Relaxed structures: amorphous Si54Al33Ca13 oxide

A learned potential made each cell by melting and quenching, and DFT then relaxed it at 0 K.

A cell of the glass, with its volume free (Al12Ca5O63Si20), relaxed in r2SCAN+rVV10:
100
Lattice="11.2134 0 0 0 11.2134 0 0 0 11.2134" pbc="T T T"
Al 10.324 0.538 0.004
Si 0.143 6.311 0.208
O 4.958 7.273 0.212
O 0.819 0.371 0.278
Al 1.9 8.774 0.343
O 9.006 8.477 0.368
O 0.855 4.844 0.542
Al 4.48 5.48 0.615
Si 8.521 6.969 0.569
O 9.863 5.996 0.81
Al 8.063 9.864 0.825
O 7.701 4.019 0.867
O 0.771 7.619 0.858
O 3.253 1.209 0.998
O 3.338 3.803 1.063
O 3.227 9.038 1.396
O 9.27 11.172 1.407
O 5.635 2.445 1.489
Si 4.17 7.747 1.587
Si 4.03 2.412 1.726
O 3.281 6.37 1.739
Ca 9.961 3.724 1.815
O 7.588 6.758 1.878
O 6.899 9.269 1.915
Si 6.535 3.763 1.982
O 5.428 4.941 2.057
Si 6.805 7.912 2.761
O 5.168 7.705 2.884
Si 9.207 0.302 3.044
O 9.279 1.887 3.332
O 3.699 2.503 3.277
O 7.252 3.592 3.392
O 0.239 3.668 3.453
O 7.765 10.986 3.536
Ca 3.642 5.249 3.672
O 10.374 10.643 3.71
O 7.496 7.852 4.19
O 5.172 0.168 4.306
Al 8.144 2.649 4.513
Si 6.715 0.075 4.724
Al 4.094 1.522 4.662
O 1.051 5.837 4.7
Si 0.896 4.214 4.778
O 0.029 8.642 5.156
Si 10.648 10.111 5.229
O 2.321 3.648 5.317
O 7.262 1.425 5.404
O 9.577 6.181 5.431
O 2.896 0.593 5.537
Al 7.911 6.899 5.554
Al 0.038 6.975 5.581
O 4.827 2.601 5.791
O 0.36 0.031 5.91
O 4.171 5.401 5.888
O 6.701 10.141 5.893
O 8.426 3.549 5.957
O 5.001 7.881 6.099
O 9.276 10.24 6.09
O 11.116 3.789 6.154
O 6.722 5.775 6.201
Ca 4.332 9.844 6.252
Al 3.712 3.785 6.41
Al 9.526 4.73 6.437
Si 1.715 0.488 6.611
Si 5.252 6.41 6.594
Si 7.979 9.548 6.738
O 8.08 7.987 6.886
Ca 6.588 2.881 7.181
O 0.579 6.799 7.231
O 1.435 1.901 7.402
Si 0.387 3.103 7.637
O 2.213 10.498 7.592
O 9.801 5.277 8.045
O 4.231 3.679 8.069
O 10.253 2.531 8.323
O 5.076 6.355 8.261
O 7.659 10.011 8.258
O 0.996 4.392 8.426
Si 0.071 5.816 8.37
O 4.426 9.674 8.629
O 8.003 1.298 8.929
Si 2.965 10.185 9.03
Al 4.399 4.994 9.133
O 7.999 3.725 9.311
Si 9.041 2.497 9.419
Si 8.162 10.96 9.448
Ca 5.964 8.22 9.489
O 2.918 0.423 9.782
O 0.144 6.482 9.831
O 2.097 9.167 9.931
O 9.703 10.82 9.907
O 3.055 5.219 10.308
O 5.506 4.722 10.493
Al 7.264 4.735 10.521
O 7.734 6.422 10.472
O 1.768 2.667 10.566
O 7.208 10.522 10.672
O 9.736 2.2 10.886
Si 2.17 1.13 11.006
Si 2.173 4.122 11.13

A cell of the glass, with its volume free (Al12Ca5O63Si20), relaxed in r2SCAN+rVV10:
100
Lattice="10.979 0 0 0 10.979 0 0 0 10.979" pbc="T T T"
Ca 10.347 8.849 0.098
O 9.022 3.69 0.25
Al 10.333 4.842 0.333
O 1.297 2.693 0.414
O 1.353 7.583 0.458
O 9.792 6.479 0.667
Ca 4.862 5.585 0.887
O 6.565 2.965 1.079
O 2.486 5.399 1.077
O 5.584 8.967 1.082
O 2.344 10.52 1.278
O 9.368 10.554 1.308
Si 7.84 3.853 1.396
Ca 10.16 1.711 1.472
O 7.426 5.519 1.471
Al 1.736 3.89 1.605
Si 2.112 6.86 1.721
O 8.255 8.149 1.669
Si 8.699 6.596 1.838
O 3.584 7.561 1.829
O 0.093 4.451 1.877
O 4.033 1.556 1.968
Si 3.255 0.263 2.428
Si 4.683 8.633 2.376
Si 8.695 9.601 2.445
O 8.614 3.36 2.743
O 5.038 4.586 2.796
Al 4.349 3.02 2.943
O 4.112 10.008 3.024
O 2.479 3.3 3.117
O 1.391 6.716 3.123
O 9.172 5.911 3.212
O 7.415 10.106 3.263
Al 10.077 4.206 3.364
O 9.891 9.074 3.406
O 0.078 2.432 3.476
O 5.545 7.881 3.488
O 2.137 0.68 3.697
Ca 6.639 5.817 3.978
Si 1.545 2.342 4.123
O 4.657 2.226 4.422
Al 6.625 9.016 4.393
O 1.64 9.062 4.388
Al 1.248 7.409 4.704
O 7.736 7.763 4.829
Al 9.321 8.428 4.92
O 10.694 4.555 4.957
Si 1.872 10.492 4.991
O 10.511 7.15 5.349
O 0.511 0.118 5.609
O 1.888 2.506 5.649
O 6.16 4.13 5.604
O 5.758 9.768 5.63
Si 5.379 2.647 5.747
O 3.256 10.624 5.802
O 8.366 5.399 5.888
Si 9.997 5.646 5.863
O 6.622 1.642 6.005
O 2.222 6.917 6.073
O 9.267 9.692 6.076
O 9.301 1.383 6.373
Si 10.112 10.955 6.498
Si 4.534 9.947 6.591
Si 7.228 4.629 6.76
Si 7.867 1.739 7.026
O 4.32 2.808 6.971
Al 2.61 2.209 7.226
O 4.077 8.493 7.217
O 10.417 5.588 7.415
Si 2.618 7.793 7.362
O 7.856 3.326 7.511
O 6.337 5.646 7.634
O 1.573 9.035 7.554
O 4.948 10.948 7.796
O 2.048 0.684 7.864
O 10.583 10.74 8.056
O 7.59 0.633 8.171
Si 1.17 10.429 8.306
Ca 4.069 4.687 8.434
O 2.37 3.242 8.628
O 2.607 6.784 8.695
Si 6.125 0.348 8.849
Si 10.053 6.204 8.844
O 8.513 6.178 9.218
O 10.803 7.618 9.157
Al 6.775 6.08 9.292
O 5.79 1.707 9.59
O 0.186 5.314 9.827
Al 1.292 6.83 9.848
O 6.322 10.001 9.781
O 1.286 10.095 9.934
O 6.012 4.688 10.004
O 5.767 7.373 9.992
O 3.228 0.908 10.231
Al 2.618 2.53 10.219
O 3.78 9.27 10.259
Si 5.374 8.885 10.455
Al 5.625 3.049 10.597
Si 2.73 10.463 10.661
O 3.942 3.55 10.818

A cell of the glass, with its volume free (Al12Ca5O63Si20), relaxed in r2SCAN+rVV10:
100
Lattice="11.1597 0 0 0 11.1597 0 0 0 11.1597" pbc="T T T"
Al 9.756 6.553 0.185
Al 7.589 8.112 0.195
Si 0.563 3.201 0.313
O 6.05 11.077 0.348
Si 1.832 9.514 0.354
O 6.67 3.907 0.501
O 1.844 2.221 0.586
O 10.424 2.228 0.613
O 10.29 10.873 0.781
Si 3.363 2.797 0.874
O 9.286 8.054 1.043
O 0.708 8.617 1.012
O 9.221 5.156 1.217
O 0.604 4.367 1.377
Ca 4.651 7.96 1.425
O 2.092 10.751 1.365
Al 7.463 5.086 1.512
O 7.104 6.793 1.5
O 4.184 1.607 1.62
Al 10.37 9.29 1.574
O 3.22 6.527 1.92
O 6.903 9.158 1.862
Si 6.168 10.635 1.936
O 3.232 3.898 2.042
Al 3.382 0.235 2.336
Ca 6.16 2.572 2.36
Al 10.467 4.764 2.447
O 4.647 10.207 2.435
Ca 0.266 0.934 2.518
O 6.859 0.612 2.773
Si 3.003 5.296 2.851
Al 7.306 7.802 2.997
O 6.963 4.555 3.127
O 10.618 6.306 3.209
O 10.271 10.114 3.179
O 10.282 3.287 3.415
O 2.402 0.966 3.622
O 1.702 5.334 3.866
O 4.177 5.11 4.013
O 6.051 7.154 3.959
O 8.617 8.265 4.009
Al 5.926 5.468 4.219
Si 0.711 6.643 4.174
O 1.454 8.043 4.154
Si 9.327 9.617 4.413
Si 10.394 2.889 4.971
O 8.209 10.696 4.951
Si 2.241 1.686 5.078
O 0.62 2.007 5.115
O 9.174 1.906 5.352
O 3.139 2.948 5.444
Al 3.949 4.479 5.679
O 0.115 6.557 5.739
O 10.351 9.492 5.713
O 5.736 4.64 5.808
Si 8.307 0.736 6.036
O 10.255 4.137 5.964
Ca 1.597 9.03 6.032
O 2.58 0.444 6.12
O 6.95 1.405 6.628
Si 10.528 5.538 6.736
O 3.278 5.594 6.835
O 9.08 0.077 7.312
Si 10.015 9.918 7.267
O 9.106 6.002 7.386
Ca 7.058 4.804 7.51
Si 3.237 0.473 7.633
O 4.536 1.407 7.655
O 0.37 10.393 7.696
O 0.388 5.25 7.93
Si 6.11 1.48 8.04
O 2.023 7.813 7.995
O 3.5 10.103 8.04
Si 2.929 6.444 8.121
O 6.827 7.209 8.098
O 9.507 8.696 8.106
Al 8.552 7.325 8.474
O 2.054 1.06 8.602
O 4.222 7.382 8.724
O 6.378 2.894 8.796
O 6.482 0.206 8.947
Si 0.843 0.074 9.013
Al 3.03 8.835 9.134
Si 5.738 6.957 9.277
O 5.689 5.339 9.381
O 2.406 5.597 9.402
Si 0.81 5.255 9.484
O 10.747 0.857 9.602
O 0.582 3.717 9.96
O 1.407 10.052 9.977
Al 5.692 3.798 10.221
O 8.459 6.861 10.172
O 11.147 6.275 10.379
O 7.905 9.573 10.376
Si 7.192 10.986 10.356
O 8.305 1.018 10.647
O 5.919 7.801 10.618
O 4.129 3.233 10.709
O 3.167 8.77 10.921
Si 9.868 0.904 10.965

A cell of the glass, with its volume free (Al12Ca4O62Si20), relaxed in r2SCAN+rVV10:
98
Lattice="11.3075 0 0 0 11.3075 0 0 0 11.3075" pbc="T T T"
Al 5.56 6.046 0.003
Si 5.982 8.972 0.083
Al 6.79 2.916 0.163
O 7.586 8.803 0.422
O 1.411 6.073 0.578
O 4.959 9.015 1.334
O 9.141 0.11 1.446
O 0.519 3.876 1.731
O 5.853 6.387 1.653
O 6.507 2.933 1.907
Si 1.165 5.34 1.958
O 10.714 1.677 2.737
O 2.527 5.261 2.825
O 0.102 6.251 2.797
Si 9.412 0.731 2.904
Si 10.963 3.251 2.957
O 8.225 6.461 2.997
Si 6.638 6.618 2.99
Al 4.681 8.693 2.99
O 9.535 3.948 3.145
Si 6.669 2.244 3.314
O 8.11 1.481 3.529
O 6.347 8.177 3.549
O 5.538 1.121 3.614
O 3.724 7.437 3.77
Al 9.14 5.378 3.949
O 4.326 10.077 3.973
O 5.953 5.608 4.088
Si 2.956 6.091 4.14
O 0.134 8.603 4.072
O 9.702 11.053 4.138
Si 0.182 7.024 4.221
O 0.511 3.518 4.31
Si 5.232 11.206 4.628
O 6.694 3.17 4.681
Al 10.308 9.622 4.839
O 10.194 6.389 5.004
O 1.592 6.642 4.963
Al 7.098 8.854 5.029
O 6.694 10.555 5.1
O 3.541 5.047 5.217
O 8.881 8.683 5.224
Si 6.564 4.686 5.251
O 8.103 5.252 5.471
Al 0.114 2.846 5.795
O 4.585 0.494 5.995
Ca 8.187 0.793 5.995
Al 8.612 7.016 6.029
O 0.944 1.425 6.242
O 6.908 7.581 6.2
O 9.67 2.709 6.294
O 11.196 10.241 6.273
O 5.686 4.656 6.62
Ca 2.659 8.202 6.666
Si 4.076 5.043 6.752
O 2.408 10.62 6.885
Si 0.97 11.301 6.876
O 0.27 3.847 7.34
O 4.527 9.415 7.287
Si 4.019 10.938 7.263
O 3.923 6.484 7.441
O 3.309 3.853 7.592
O 9.264 6.981 7.598
O 9.135 10.602 7.648
Si 10.01 3.335 7.77
O 0.559 8.379 7.83
Al 10.599 9.671 8.049
Ca 5.794 7.824 8.163
O 6.855 0.328 8.348
Al 1.732 3.657 8.377
O 9.114 4.474 8.423
O 0.347 11.215 8.477
O 4.111 0.502 8.6
O 10.152 2.081 8.757
Si 7.985 10.596 8.819
Si 9.396 6.027 8.872
O 7.679 9.018 8.981
O 1.448 2.137 9.21
O 10.984 6.144 9.279
Si 0.327 7.624 9.255
Si 0.11 1.301 9.436
Al 5.536 0.449 9.622
O 1.967 4.706 9.694
O 10.384 8.698 9.727
O 1.835 7.424 9.844
Ca 4.325 3.603 9.871
O 8.518 6.561 10.093
O 8.695 11.041 10.21
Al 8.532 8.292 10.366
O 5.641 1.926 10.53
O 5.699 7.6 10.468
O 5.707 10.278 10.478
Si 2.32 6.009 10.559
O 6.199 4.477 10.83
O 10.851 0.946 10.897
O 3.862 5.743 10.895
Si 9.226 0.829 11.283
O 8.399 2.194 11.257

A cell of the glass, with its volume free (Al12Ca5O61Si19), relaxed in r2SCAN+rVV10:
97
Lattice="10.8348 0 0 0 10.8348 0 0 0 10.8348" pbc="T T T"
O 10.491 0.501 0.011
O 1.008 4.914 0.019
O 9.551 2.98 0.095
O 7.805 0.271 0.236
O 4.629 2.388 0.259
Si 9.234 10.421 0.471
Al 7.993 3.691 0.738
O 4.28 10.289 0.671
O 0.311 7.299 0.796
Al 10.587 4.199 0.937
Al 8.034 6.534 0.887
O 9.056 5.124 1.075
O 4.901 7.762 1.135
O 6.589 5.665 1.341
Si 5.075 6.207 1.275
O 2.638 1.491 1.43
Si 3.769 2.629 1.667
O 3.068 4.048 1.741
Al 3.897 9.025 1.776
O 2.104 8.94 1.929
O 8.317 7.776 2.026
O 7.269 2.914 2.07
O 9.368 10.376 2.078
Si 1.086 7.738 2.165
Ca 0.477 1.146 2.252
O 0.296 3.398 2.361
O 1.866 6.371 2.638
O 4.448 5.764 2.814
O 4.773 2.267 2.911
Si 2.904 5.17 2.927
Si 6.416 2.199 3.184
O 10.72 8.101 3.235
Si 8.412 0.01 3.34
O 6.914 0.629 3.268
Si 9.106 8.028 3.376
O 4.33 8.826 3.483
O 9.378 1.118 3.936
Al 0.651 3.717 4.05
O 8.382 9.376 4.098
O 2.343 4.352 4.206
O 8.702 6.916 4.502
O 0.889 2.014 4.589
O 6.574 3.008 4.605
O 10.154 4.618 4.677
Si 3.83 9.282 4.919
Ca 6.174 6.4 4.999
O 2.266 9.696 5.034
Ca 2.994 1.563 5.269
O 4.641 10.65 5.303
Al 10.368 1.19 5.374
Si 9.335 5.706 5.505
O 4.219 8.082 6.025
O 10.392 10.367 5.957
Si 5.976 3.214 6.097
O 7.954 5.347 6.243
O 5.1 4.593 6.283
O 4.948 2.02 6.442
O 10.447 6.442 6.448
Ca 8.301 9.296 6.443
Al 1.175 9.856 6.404
O 9.496 2.188 6.464
Al 5.469 0.361 6.748
O 7.271 0.548 6.67
O 6.577 7.677 6.856
O 1.82 0.539 7.035
Si 8.178 1.817 7.225
O 2.568 2.931 7.222
O 7.156 3.096 7.238
Si 5.159 8.286 7.393
O 1.088 8.449 7.405
Al 3.74 4.167 7.538
Si 10.807 7.364 7.71
O 5.123 9.845 7.778
O 9.359 8.112 8.04
Si 1.907 1.736 8.144
Ca 6.886 5.447 8.266
O 3.049 5.539 8.288
O 0.488 2.201 8.713
O 4.928 3.751 8.73
O 4.796 7.352 8.696
O 8.567 1.338 8.765
O 7.485 9.498 8.856
O 0.157 6.523 9.058
O 5.85 1.297 9.169
O 2.859 1.214 9.326
Si 8.483 8.358 9.399
Al 7.191 0.261 9.472
Si 3.689 6.412 9.473
Al 10.043 1.804 9.741
Si 5.608 2.787 9.782
O 7.877 6.965 9.976
O 6.951 3.597 10.182
O 2.454 7.174 10.196
Si 1.011 6.452 10.422
O 9.39 9 10.568
O 4.451 5.601 10.696
Al 3.504 0.755 10.818

A cell of the glass, with its volume free (Al12Ca5O63Si20), relaxed in r2SCAN+rVV10:
100
Lattice="11.174 0 0 0 11.174 0 0 0 11.174" pbc="T T T"
O 8.538 0.569 0.132
Si 4.02 3.604 0.12
O 4.391 8.712 0.169
O 1.109 6.063 0.402
O 9.113 8.31 0.514
Ca 2.012 8.236 0.838
O 5.052 0.02 0.919
Si 0.216 0.422 1.118
O 7.304 4.606 1.374
Si 4.892 9.643 1.414
O 1.806 0.144 1.516
O 9.939 5.083 1.51
O 10.705 10.206 1.635
O 3.964 3.602 1.72
Al 0.115 6.048 1.839
Si 9.871 8.811 1.811
O 10.902 1.67 1.979
Ca 5.101 5.588 2.093
O 3.197 6.841 2.114
O 11.105 7.772 2.137
Si 8.647 4.682 2.347
O 6.095 9.059 2.278
O 3.499 9.579 2.304
Si 2.513 10.743 2.846
O 8.929 9.071 3.147
O 8.879 3.341 3.168
Al 9.856 1.931 3.317
O 8.342 5.987 3.328
O 1.098 5.629 3.353
O 8.665 0.622 3.541
Si 2.606 6.355 3.495
Al 7.216 9.158 3.583
Ca 3.481 2.793 3.685
O 3.382 0.58 3.786
O 3.525 5.1 4.011
O 1.579 10.122 4.048
O 6.007 5.496 4.295
Si 7.376 6.303 4.568
O 6.586 10.634 4.626
O 2.612 7.469 4.678
Si 7.66 0.807 4.752
O 10.777 1.421 4.788
O 6.761 2.15 4.799
O 1.516 3.124 4.79
O 7.026 7.872 4.759
Ca 10.447 10.261 4.761
Al 0.839 4.745 4.977
O 10.314 4.743 5.225
Al 2.773 10.826 5.267
Al 4.668 5.107 5.351
Si 0.811 1.972 5.749
O 4.74 3.426 5.778
O 4.175 9.928 5.809
O 7.936 5.789 6.018
O 1.786 0.738 6.137
Si 5.602 10.577 6.093
O 8.371 0.589 6.173
Si 5.943 2.43 6.21
O 1.765 5.568 6.183
Si 2.701 6.876 6.223
Si 9.504 5.429 6.42
O 5.335 0.943 6.528
O 4.275 6.402 6.454
O 9.609 9.438 6.784
O 10.224 6.744 6.91
O 0.376 2.692 7.104
O 6.644 9.841 7.087
O 2.162 8.035 7.217
Al 8.316 10.458 7.324
O 6.843 2.975 7.397
Ca 6.354 7.566 7.466
O 9.354 4.354 7.656
Al 9.849 8.091 7.919
Al 10.746 3.43 8.398
Al 8.098 3.362 8.496
Si 1.58 7.838 8.732
O 4.837 8.293 8.717
O 8.324 7.907 8.788
O 0.07 8.284 8.936
O 8.604 10.97 8.997
O 9.482 2.342 9.057
O 1.942 6.314 9.145
O 0.313 4.308 9.641
O 4.061 10.765 9.703
O 2.431 8.781 9.779
Si 4.058 9.128 9.767
O 6.332 0.852 9.913
O 7.608 4.243 9.855
Al 9.702 0.921 10.038
Si 1.485 5.2 10.242
Si 7.52 10.988 10.315
Al 7.871 8.034 10.5
Si 4.868 0.677 10.589
O 2.744 4.249 10.574
O 6.946 9.54 10.607
O 0.083 0.614 10.699
O 4.198 2.124 10.66
O 6.929 6.627 10.93
O 5.269 4.644 11
Si 6.869 5.03 10.994
